Relaxed crystal structures

YOsB2 (Pnma), relaxed in PBE:
{"group": "Pnma", "cell": {"a": 5.906, "b": 5.318, "c": 6.38}, "sites": [["Y", "4c", 0.0107, 0.25, 0.665], ["Os", "4c", 0.1767, 0.25, 0.1807], ["B", "8d", 0.3637, 0.0825, 0.4607]]}

YTa3Os2B4 (Pmmm), relaxed in PBE:
{"group": "Pmmm", "cell": {"a": 3.138, "b": 3.259, "c": 12.62}, "sites": [["Ta", "1a", 0, 0, 0], ["Ta", "2s", 0.5, 0, 0.212], ["B", "2t", 0.5, 0.5, 0.072], ["B", "2r", 0, 0.5, 0.1441], ["Os", "2r", 0, 0.5, 0.3319], ["Y", "1d", 0.5, 0, 0.5]]}

YTa4B4 (Immm), relaxed in PBE:
{"group": "Immm", "cell": {"a": 3.159, "b": 3.296, "c": 23.004}, "sites": [["Y", "2a", 0, 0, 0], ["Ta", "4i", 0, 0, 0.3997], ["Ta", "4j", 0.5, 0, 0.2904], ["B", "4i", 0, 0, 0.133], ["B", "4j", 0.5, 0, 0.1768]]}

YTa3Ir2B4 (Pmmm), relaxed in PBE:
{"group": "Pmmm", "cell": {"a": 3.08, "b": 3.267, "c": 12.839}, "sites": [["Ta", "1a", 0, 0, 0], ["Ta", "2s", 0.5, 0, 0.2082], ["B", "2t", 0.5, 0.5, 0.0723], ["B", "2r", 0, 0.5, 0.1417], ["Ir", "2r", 0, 0.5, 0.3328], ["Y", "1d", 0.5, 0, 0.5]]}

Y2Ta7Ir3B8 (Pmmm), relaxed in PBE:
{"group": "Pmmm", "cell": {"a": 3.144, "b": 3.29, "c": 25.123}, "sites": [["Ta", "1a", 0, 0, 0], ["Ta", "2s", 0.5, 0, 0.1034], ["Ta", "2r", 0, 0.5, 0.1768], ["Ta", "2t", 0.5, 0.5, 0.2793], ["B", "2t", 0.5, 0.5, 0.036], ["B", "2r", 0, 0.5, 0.0745], ["B", "2s", 0.5, 0, 0.2073], ["B", "2q", 0, 0, 0.2454], ["Ir", "2q", 0, 0, 0.3415], ["Y", "2t", 0.5, 0.5, 0.426], ["Ir", "1c", 0, 0, 0.5]]}

Y2Ta7Ru3B8 (Pmmm), relaxed in PBE:
{"group": "Pmmm", "cell": {"a": 3.177, "b": 3.308, "c": 24.315}, "sites": [["Ta", "1a", 0, 0, 0], ["Ta", "2s", 0.5, 0, 0.1064], ["Ta", "2r", 0, 0.5, 0.1818], ["Ta", "2t", 0.5, 0.5, 0.2872], ["B", "2t", 0.5, 0.5, 0.0369], ["B", "2r", 0, 0.5, 0.0768], ["B", "2s", 0.5, 0, 0.2123], ["B", "2q", 0, 0, 0.2528], ["Ru", "2q", 0, 0, 0.3498], ["Y", "2t", 0.5, 0.5, 0.4289], ["Ru", "1c", 0, 0, 0.5]]}

Y2Ta7Os3B8 (Pmmm), no spin, relaxed in PBE:
{"group": "Pmmm", "cell": {"a": 3.18, "b": 3.309, "c": 24.434}, "sites": [["Ta", "1a", 0, 0, 0], ["Ta", "2s", 0.5, 0, 0.1059], ["Ta", "2r", 0, 0.5, 0.1809], ["Ta", "2t", 0.5, 0.5, 0.2856], ["B", "2t", 0.5, 0.5, 0.0367], ["B", "2r", 0, 0.5, 0.0763], ["B", "2s", 0.5, 0, 0.2112], ["B", "2q", 0, 0, 0.2515], ["Os", "2q", 0, 0, 0.3479], ["Y", "2t", 0.5, 0.5, 0.4285], ["Os", "1c", 0, 0, 0.5]]}

Y2Ta6Ir3B8 (Immm), no spin, relaxed in PBE:
{"group": "Immm", "cell": {"a": 3.13, "b": 3.302, "c": 46.83}, "sites": [["Ir", "2a", 0, 0, 0], ["Y", "4i", 0, 0, 0.4603], ["Ir", "4i", 0, 0, 0.0849], ["Ta", "4i", 0, 0, 0.3817], ["Ta", "4j", 0.5, 0, 0.3254], ["Ta", "4i", 0, 0, 0.2696], ["B", "4i", 0, 0, 0.1363], ["B", "4j", 0.5, 0, 0.1554], ["B", "4j", 0.5, 0, 0.1942], ["B", "4i", 0, 0, 0.215]]}

Y3Os8B6 (Fmmm), relaxed in PBE:
{"group": "Fmmm", "cell": {"a": 5.515, "b": 9.563, "c": 17.68}, "sites": [["Y", "4a", 0, 0, 0], ["Y", "8i", 0, 0, 0.1796], ["Os", "16j", 0.25, 0.25, 0.0903], ["Os", "8i", 0, 0, 0.4204], ["Os", "8f", 0.25, 0.25, 0.25], ["B", "8h", 0, 0.3173, 0], ["B", "16m", 0, 0.3509, 0.175]]}
